Relaxed structures: I-42m Ag2BaGeS4(100) on I-42d CuGaSe2(101)

2 cells of Ag2BaGeS4(100) on 3 of CuGaSe2(101), with [010] along [11-1]; the film is strained by −0.3% and −4.5% in the plane and +2.5% along its normal. The learned potential PET-MAD placed the film on the substrate, for up to three pairs of terminations. DFT then relaxed up to 6 Å on each side of the interface, with the rest of the substrate held and the rest of the film rigid, and the same atoms of each slab alone.

The interface (28 Ag, 14 Ba, 30 Cu, 30 Ga, 14 Ge, 56 S and 60 Se atoms), relaxed in r2SCAN+rVV10:
232
Lattice="-2.7971 6.1885 0 -13.9858 -6.1885 0 0 0 64" pbc="T T F"
Se -15.368 -0.883 7.459
Se -9.774 -0.883 7.459
Se -4.179 -0.883 7.459
Se -12.672 -3.274 8.47
Se -9.874 2.914 8.47
Se -4.28 2.914 8.47
Ga -14.379 0.838 8.648
Ga -8.784 0.838 8.648
Ga -3.19 0.838 8.648
Ga -11.201 -1.532 9.244
Ga -5.606 -1.532 9.244
Ga -2.809 4.657 9.244
Se -12.502 0.423 10.023
Se -6.907 0.423 10.023
Se -1.313 0.423 10.023
Cu -13.873 -3.852 10.464
Cu -11.076 2.336 10.464
Cu -5.482 2.336 10.464
Se -15.382 -2.083 11.161
Se -9.787 -2.083 11.161
Se -6.99 4.105 11.161
Cu -14.018 -0.21 11.777
Cu -8.424 -0.21 11.777
Cu -2.829 -0.21 11.777
Se -12.592 -4.522 12.395
Se -9.795 1.666 12.395
Se -4.201 1.666 12.395
Ga -11.189 -2.662 13.036
Ga -8.392 3.527 13.036
Ga -2.797 3.527 13.036
Se -12.609 -0.798 13.66
Se -7.015 -0.798 13.66
Se -4.217 5.39 13.66
Ga -13.986 -5.124 14.283
Ga -11.189 1.065 14.283
Ga -5.594 1.065 14.283
Se -9.79 -3.251 14.927
Se -6.993 2.938 14.927
Se -1.399 2.938 14.927
Cu -13.986 -1.397 15.531
Cu -8.392 -1.397 15.531
Cu -5.594 4.791 15.531
Se -15.363 0.466 16.155
Se -9.768 0.466 16.155
Se -4.174 0.466 16.155
Cu -11.189 -3.859 16.779
Cu -8.392 2.329 16.779
Cu -2.797 2.329 16.779
Se -12.587 -2.006 17.383
Se -6.993 -2.006 17.383
Se -4.196 4.183 17.383
Ga -11.189 -0.133 18.026
Ga -5.594 -0.133 18.026
Ga -2.797 6.055 18.026
Se -12.609 1.73 18.65
Se -7.014 1.73 18.65
Se -1.42 1.73 18.65
Ga -13.986 -2.595 19.274
Ga -8.392 -2.595 19.274
Ga -5.594 3.593 19.274
Se -15.384 -0.722 19.917
Se -9.79 -0.722 19.917
Se -4.196 -0.722 19.917
Cu -13.986 1.131 20.521
Cu -8.392 1.131 20.521
Cu -2.797 1.131 20.521
Se -12.566 -3.194 21.145
Se -9.768 2.994 21.145
Se -4.174 2.994 21.145
Cu -11.189 -1.331 21.769
Cu -5.594 -1.331 21.769
Cu -2.797 4.858 21.769
Se -12.587 0.523 22.373
Se -6.993 0.523 22.373
Se -1.399 0.523 22.373
Ga -13.986 -3.793 23.016
Ga -11.189 2.396 23.016
Ga -5.594 2.396 23.016
Se -15.406 -1.93 23.64
Se -9.812 -1.93 23.64
Se -7.014 4.259 23.64
Ga -13.986 -0.066 24.264
Ga -8.392 -0.066 24.264
Ga -2.797 -0.066 24.264
Se -12.587 -4.382 24.907
Se -9.79 1.806 24.907
Se -4.196 1.806 24.907
Cu -11.189 -2.529 25.512
Cu -8.392 3.66 25.512
Cu -2.797 3.66 25.512
Se -12.566 -0.665 26.135
Se -6.971 -0.665 26.135
Se -4.174 5.523 26.135
Cu -13.995 -4.981 26.737
Cu -11.199 1.21 26.792
Cu -5.545 1.153 26.792
Se -15.33 -3.093 27.317
Se -7.011 2.967 27.344
Se -9.856 -3.144 27.427
Ga -5.58 4.797 27.94
Ga -8.457 -1.254 27.986
Ga -13.972 -1.2 28.008
Se -12.61 -5.55 28.593
Se -4.07 0.55 28.59
Se -9.885 0.595 28.716
Ga -2.617 2.401 29.249
Ga -8.355 2.401 29.293
Ga -11.282 -3.635 29.359
Se -6.976 -1.86 29.81
Se -4.141 4.238 29.781
Se -12.633 -1.665 29.982
Cu -5.812 0.242 30.049
Cu -16.64 -0.185 30.439
Cu -11.281 0.315 30.714
Se -1.15 1.78 31.033
Cu -5.202 2.733 31.191
Cu -14.611 -2.107 31.264
Se -7.213 1.623 31.257
Se -10.243 -4.304 31.404
Cu -8.236 -3.152 31.357
S -15.837 -0.686 32.469
S -10.483 -0.321 32.782
Ag -2.346 0.573 33.025
S -9.527 3.161 33.011
S -4.017 2.434 33.051
Ag -9.894 -2.6 33.576
Ge -2.958 4.16 33.92
Ba -13.33 -0.379 34.149
Ag -14.034 -4.579 34.187
Ge -10.09 1.357 34.205
Ag -7.499 -1.136 34.286
Ba -6.669 2.974 34.316
S -4.556 5.368 34.937
S -15.323 -2.651 35.332
S -11.833 2.014 35.421
S -8.457 0.674 35.559
S -12.652 -5.133 36.311
S -11.519 -1.736 36.339
S -4.546 1.434 36.338
S -5.775 -1.924 36.406
Ge -12.129 -3.408 37.637
Ag -14.985 -1.017 37.618
Ba -1.638 1.208 37.596
Ba -8.661 -1.849 37.69
Ge -5.131 -0.236 37.654
Ag -12.133 0.291 37.661
Ag -8.026 2.191 37.75
Ag -5.207 3.322 37.773
S -10.499 -4.1 38.981
S -13.773 -2.727 38.984
S -3.507 -1.006 38.981
S -6.78 0.368 38.984
S -10.603 -0.457 39.831
S -16.471 -0.182 39.827
S -3.611 2.637 39.831
S -9.479 2.912 39.827
Ba -13.538 -0.318 41.143
Ge -10.04 1.228 41.15
Ba -6.545 2.776 41.143
Ge -3.047 4.322 41.15
Ag -13.923 -4.198 41.168
Ag -10.348 -2.626 41.171
Ag -6.93 -1.104 41.168
Ag -3.356 0.468 41.171
S -15.395 -2.553 42.473
S -8.402 0.541 42.473
S -11.675 1.915 42.476
S -4.683 5.009 42.476
S -12.701 -5.099 43.323
S -5.708 -2.005 43.323
S -11.576 -1.729 43.319
S -4.583 1.365 43.319
Ge -12.138 -3.413 44.642
Ba -8.643 -1.865 44.635
Ge -5.145 -0.319 44.642
Ba -1.651 1.229 44.635
Ag -15.243 -1.079 44.663
Ag -11.825 0.443 44.66
Ag -8.251 2.015 44.663
Ag -4.832 3.538 44.66
S -10.499 -4.1 45.965
S -13.773 -2.727 45.968
S -3.507 -1.006 45.965
S -6.78 0.368 45.968
S -10.603 -0.457 46.815
S -16.471 -0.182 46.81
S -3.611 2.637 46.815
S -9.479 2.912 46.81
Ba -13.538 -0.318 48.127
Ge -10.04 1.228 48.134
Ba -6.545 2.776 48.127
Ge -3.047 4.322 48.134
Ag -13.923 -4.198 48.152
Ag -10.348 -2.626 48.154
Ag -6.93 -1.104 48.152
Ag -3.356 0.468 48.154
S -15.395 -2.553 49.457
S -8.402 0.541 49.457
S -11.675 1.915 49.459
S -4.683 5.009 49.459
S -12.701 -5.099 50.306
S -5.708 -2.005 50.306
S -11.576 -1.729 50.302
S -4.583 1.365 50.302
Ge -12.138 -3.413 51.63
Ba -8.642 -1.865 51.606
Ge -5.146 -0.318 51.63
Ba -1.649 1.23 51.606
Ag -14.989 -0.928 51.684
Ag -12.092 0.282 51.682
Ag -7.996 2.166 51.684
Ag -5.099 3.377 51.682
S -10.487 -4.12 52.928
S -13.786 -2.71 52.932
S -3.494 -1.026 52.928
S -6.793 0.384 52.932
S -10.588 -0.511 53.958
S -16.488 -0.135 53.956
S -3.595 2.583 53.958
S -9.495 2.959 53.956
Ag -14.4 -4.267 55.124
Ag -9.873 -2.571 55.117
Ag -7.407 -1.173 55.124
Ba -13.538 -0.324 55.097
Ag -2.88 0.523 55.117
Ba -6.546 2.77 55.097
Ge -10.042 1.224 55.305
Ge -3.049 4.319 55.305
S -15.305 -2.488 56.537
S -8.312 0.606 56.537
S -11.771 1.842 56.539
S -4.778 4.936 56.539

The strained slab of I-42m Ag2BaGeS4(100) alone (28 Ag, 14 Ba, 14 Ge and 56 S atoms), relaxed in r2SCAN+rVV10:
112
Lattice="-2.7971 6.1885 0 -13.9858 -6.1885 0 0 0 38.4" pbc="T T F"
S -10.741 -0.463 7.298
S -16.339 -0.171 7.298
S -3.748 2.633 7.298
S -9.347 2.922 7.297
Ge -10.044 1.23 8.527
Ge -3.052 4.325 8.528
Ag -14.289 -4.52 8.736
Ag -9.998 -2.303 8.736
Ag -7.297 -1.426 8.732
Ba -13.541 -0.318 8.733
Ag -3.004 0.792 8.737
Ba -6.548 2.777 8.732
S -15.374 -2.621 9.878
S -8.381 0.472 9.876
S -11.708 1.986 9.877
S -4.716 5.081 9.877
S -12.711 -5.111 10.915
S -5.718 -2.017 10.915
S -11.573 -1.713 10.915
S -4.581 1.381 10.915
Ge -12.142 -3.413 12.214
Ba -8.646 -1.864 12.227
Ag -14.963 -0.978 12.207
Ge -5.149 -0.319 12.214
Ag -12.121 0.339 12.206
Ba -1.653 1.23 12.227
Ag -7.966 2.119 12.208
Ag -5.129 3.433 12.206
S -10.504 -4.099 13.537
S -13.778 -2.726 13.54
S -3.511 -1.005 13.537
S -6.785 0.368 13.54
S -10.608 -0.457 14.387
S -16.476 -0.181 14.383
S -3.615 2.638 14.387
S -9.483 2.913 14.383
Ag -13.927 -4.197 15.724
Ag -10.353 -2.625 15.727
Ag -6.934 -1.103 15.724
Ba -13.543 -0.317 15.699
Ag -3.36 0.469 15.727
Ge -10.044 1.229 15.706
Ba -6.55 2.777 15.699
Ge -3.051 4.323 15.706
S -15.399 -2.552 17.029
S -8.406 0.542 17.029
S -11.68 1.915 17.032
S -4.687 5.01 17.032
S -12.706 -5.098 17.879
S -5.713 -2.004 17.879
S -11.581 -1.728 17.875
S -4.588 1.366 17.875
Ge -12.142 -3.412 19.198
Ba -8.648 -1.864 19.191
Ag -15.248 -1.078 19.219
Ge -5.149 -0.318 19.198
Ag -11.829 0.444 19.216
Ba -1.655 1.23 19.191
Ag -8.255 2.016 19.219
Ag -4.836 3.538 19.216
S -10.504 -4.099 20.521
S -13.778 -2.726 20.524
S -3.511 -1.005 20.521
S -6.785 0.368 20.524
S -10.608 -0.457 21.371
S -16.476 -0.181 21.366
S -3.615 2.638 21.371
S -9.483 2.913 21.366
Ag -13.927 -4.197 22.708
Ag -10.353 -2.625 22.711
Ag -6.934 -1.103 22.708
Ba -13.543 -0.317 22.683
Ag -3.36 0.469 22.711
Ge -10.044 1.229 22.69
Ba -6.55 2.777 22.683
Ge -3.051 4.323 22.69
S -15.399 -2.552 24.013
S -8.406 0.542 24.013
S -11.68 1.915 24.016
S -4.687 5.01 24.016
S -12.706 -5.098 24.863
S -5.713 -2.004 24.863
S -11.581 -1.728 24.858
S -4.588 1.366 24.858
Ge -12.143 -3.412 26.186
Ba -8.646 -1.864 26.163
Ag -14.993 -0.927 26.24
Ge -5.15 -0.318 26.186
Ag -12.096 0.283 26.238
Ba -1.654 1.23 26.163
Ag -8.001 2.167 26.24
Ag -5.103 3.377 26.238
S -10.492 -4.12 27.484
S -13.79 -2.709 27.488
S -3.499 -1.025 27.484
S -6.797 0.385 27.488
S -10.593 -0.51 28.514
S -16.492 -0.134 28.512
S -3.6 2.584 28.514
S -9.5 2.96 28.512
Ag -14.404 -4.266 29.68
Ag -9.877 -2.571 29.674
Ag -7.411 -1.172 29.68
Ba -13.543 -0.323 29.653
Ag -2.885 0.523 29.674
Ba -6.55 2.771 29.653
Ge -10.046 1.225 29.861
Ge -3.054 4.319 29.861
S -15.31 -2.487 31.093
S -8.317 0.607 31.093
S -11.775 1.843 31.095
S -4.782 4.937 31.095

The interface (28 Ag, 14 Ba, 30 Cu, 30 Ga, 14 Ge, 56 S and 60 Se atoms), relaxed in r2SCAN+rVV10:
232
Lattice="-2.7971 6.1885 0 -13.9858 -6.1885 0 0 0 64" pbc="T T F"
Se -12.968 1.667 7.367
Se -7.374 1.667 7.367
Se -1.78 1.667 7.367
Cu -14.066 -5.806 8.058
Cu -11.269 0.382 8.058
Cu -5.675 0.382 8.058
Cu -14.308 -3.24 8.653
Cu -8.714 -3.24 8.653
Cu -5.917 2.949 8.653
Se -15.28 -0.962 8.95
Se -9.686 -0.962 8.95
Se -4.092 -0.962 8.95
Ga -13.901 1.01 9.459
Ga -8.307 1.01 9.459
Ga -2.712 1.01 9.459
Se -12.566 -3.348 10.204
Se -9.768 2.841 10.204
Se -4.174 2.84 10.204
Ga -11.184 -1.436 10.8
Ga -5.59 -1.436 10.8
Ga -2.793 4.752 10.8
Se -12.591 0.419 11.439
Se -6.996 0.419 11.439
Se -1.402 0.419 11.439
Cu -13.991 -3.923 12.043
Cu -11.194 2.265 12.043
Cu -5.6 2.265 12.043
Se -15.363 -2.063 12.666
Se -9.768 -2.063 12.666
Se -6.971 4.126 12.666
Cu -13.986 -0.2 13.29
Cu -8.392 -0.199 13.29
Cu -2.797 -0.199 13.29
Se -12.587 -4.535 13.894
Se -9.79 1.654 13.894
Se -4.196 1.654 13.894
Ga -11.189 -2.662 14.537
Ga -8.392 3.527 14.537
Ga -2.797 3.527 14.537
Se -12.609 -0.798 15.161
Se -7.015 -0.798 15.161
Se -4.217 5.39 15.161
Ga -13.986 -5.124 15.785
Ga -11.189 1.065 15.785
Ga -5.594 1.065 15.785
Se -9.79 -3.251 16.428
Se -6.993 2.938 16.428
Se -1.399 2.938 16.428
Cu -13.986 -1.397 17.032
Cu -8.392 -1.397 17.032
Cu -5.594 4.791 17.032
Se -15.363 0.466 17.656
Se -9.768 0.466 17.656
Se -4.174 0.466 17.656
Cu -11.189 -3.859 18.28
Cu -8.392 2.329 18.28
Cu -2.797 2.329 18.28
Se -12.587 -2.006 18.884
Se -6.993 -2.006 18.884
Se -4.196 4.183 18.884
Ga -11.189 -0.133 19.528
Ga -5.594 -0.133 19.528
Ga -2.797 6.055 19.528
Se -12.609 1.73 20.151
Se -7.014 1.73 20.151
Se -1.42 1.73 20.151
Ga -13.986 -2.595 20.775
Ga -8.392 -2.595 20.775
Ga -5.594 3.593 20.775
Se -15.384 -0.722 21.418
Se -9.79 -0.722 21.418
Se -4.196 -0.722 21.418
Cu -13.986 1.131 22.023
Cu -8.392 1.131 22.023
Cu -2.797 1.131 22.023
Se -12.566 -3.194 22.646
Se -9.768 2.994 22.646
Se -4.174 2.994 22.646
Cu -11.189 -1.331 23.27
Cu -5.594 -1.331 23.27
Cu -2.797 4.858 23.27
Se -12.587 0.523 23.875
Se -6.993 0.523 23.875
Se -1.399 0.523 23.875
Ga -13.986 -3.793 24.518
Ga -11.189 2.396 24.518
Ga -5.594 2.396 24.518
Se -15.406 -1.93 25.142
Se -9.812 -1.93 25.142
Se -7.014 4.259 25.142
Ga -13.986 -0.066 25.765
Ga -8.392 -0.066 25.765
Ga -2.797 -0.066 25.765
Se -12.598 -4.389 26.422
Se -9.755 1.822 26.373
Se -4.186 1.805 26.413
Cu -8.372 3.675 27.036
Cu -2.839 3.695 27.008
Cu -11.141 -2.575 27.087
Se -12.575 -0.699 27.614
Se -6.938 -0.632 27.614
Se -4.227 5.536 27.693
Cu -11.066 1.051 28.188
Cu -14.033 -4.963 28.288
Cu -5.471 1.147 28.34
Se -9.521 -3.147 28.762
Se -6.945 2.981 28.82
Se -1.445 3.098 28.874
Ga -14.044 -1.19 29.482
Ga -2.927 -1.236 29.541
Ga -8.296 -1.138 29.564
Ga -11.489 -3.535 29.922
Se -12.649 -5.55 30.158
Se -9.895 0.547 30.17
Se -4.247 0.615 30.337
Ga -8.531 2.449 30.57
Ga -2.861 2.546 30.742
Se -12.552 -1.925 31.206
Se -6.697 -1.703 31.233
Se -4.502 4.156 31.474
S -7.672 1.977 32.791
S -1.942 1.975 32.849
S -9.461 -1.349 33.008
S -15.008 -0.739 33.029
Ag -0.981 -0.286 33.285
Ag -5.804 -2.203 34.029
Ge -8.546 0.311 34.081
Ba -4.886 1.897 34.117
Ag -8.482 -3.17 34.276
Ge -15.537 -2.481 34.271
Ba -12.144 -0.957 34.344
Ag -12.814 -5.045 34.434
S -6.817 -0.335 35.346
S -10.099 1.25 35.42
S -3.335 4.296 35.433
S -13.918 -3.241 35.601
S -3.047 0.598 36.407
S -7.006 3.399 36.388
S -10.065 -2.447 36.453
S -14.034 0.368 36.493
Ba -7.117 -2.615 37.745
Ge -3.647 -1.085 37.706
Ag -6.422 1.395 37.732
Ag -3.649 2.644 37.709
Ba -14.174 -5.73 37.759
Ge -10.636 -4.126 37.763
Ag -13.487 -1.677 37.835
Ag -10.628 -0.439 37.792
S -12.28 -3.482 39.071
S -5.287 -0.387 39.071
S -11.803 1.333 39.068
S -4.81 4.427 39.068
S -9.11 -1.212 39.918
S -14.978 -0.937 39.914
S -2.117 1.882 39.918
S -7.985 2.158 39.914
Ge -15.539 -2.621 41.237
Ba -12.045 -1.073 41.23
Ge -8.546 0.473 41.237
Ba -5.052 2.021 41.23
Ag -12.429 -4.953 41.255
Ag -8.855 -3.381 41.258
Ag -5.436 -1.859 41.255
Ag -1.862 -0.287 41.258
S -13.901 -3.308 42.56
S -6.908 -0.214 42.56
S -10.182 1.16 42.563
S -3.189 4.254 42.563
S -10.083 -2.484 43.405
S -14.005 0.335 43.41
S -3.09 0.61 43.405
S -7.012 3.429 43.41
Ba -14.143 -5.714 44.722
Ge -10.644 -4.168 44.729
Ba -7.15 -2.62 44.722
Ag -13.75 -1.834 44.75
Ge -3.651 -1.074 44.729
Ag -10.331 -0.312 44.747
Ag -6.757 1.26 44.75
Ag -3.338 2.783 44.747
S -12.28 -3.482 46.055
S -5.287 -0.387 46.055
S -11.803 1.333 46.052
S -4.81 4.427 46.052
S -9.11 -1.212 46.901
S -14.978 -0.937 46.897
S -2.117 1.882 46.901
S -7.985 2.158 46.897
Ag -12.429 -4.953 48.239
Ag -8.855 -3.381 48.241
Ge -15.539 -2.621 48.221
Ag -5.436 -1.859 48.239
Ba -12.045 -1.073 48.214
Ag -1.862 -0.287 48.241
Ge -8.546 0.473 48.221
Ba -5.052 2.021 48.214
S -13.901 -3.308 49.544
S -6.908 -0.214 49.544
S -10.182 1.16 49.546
S -3.189 4.254 49.546
S -10.083 -2.484 50.389
S -14.005 0.335 50.393
S -3.09 0.61 50.389
S -7.012 3.429 50.393
Ba -14.141 -5.714 51.693
Ge -10.645 -4.168 51.717
Ba -7.149 -2.62 51.693
Ge -3.652 -1.073 51.717
Ag -13.496 -1.683 51.771
Ag -10.598 -0.473 51.769
Ag -6.503 1.411 51.771
Ag -3.605 2.622 51.769
S -12.292 -3.465 53.019
S -5.299 -0.371 53.019
S -11.791 1.313 53.015
S -4.798 4.407 53.015
S -9.095 -1.266 54.045
S -14.995 -0.89 54.043
S -2.102 1.828 54.045
S -8.002 2.204 54.043
Ag -12.906 -5.022 55.211
Ag -8.38 -3.326 55.204
Ag -5.913 -1.927 55.211
Ba -12.045 -1.079 55.184
Ag -1.387 -0.232 55.204
Ba -5.052 2.015 55.184
Ge -15.541 -2.625 55.392
Ge -8.548 0.469 55.392
S -13.812 -3.243 56.624
S -6.819 -0.149 56.624
S -10.277 1.087 56.626
S -3.284 4.181 56.626
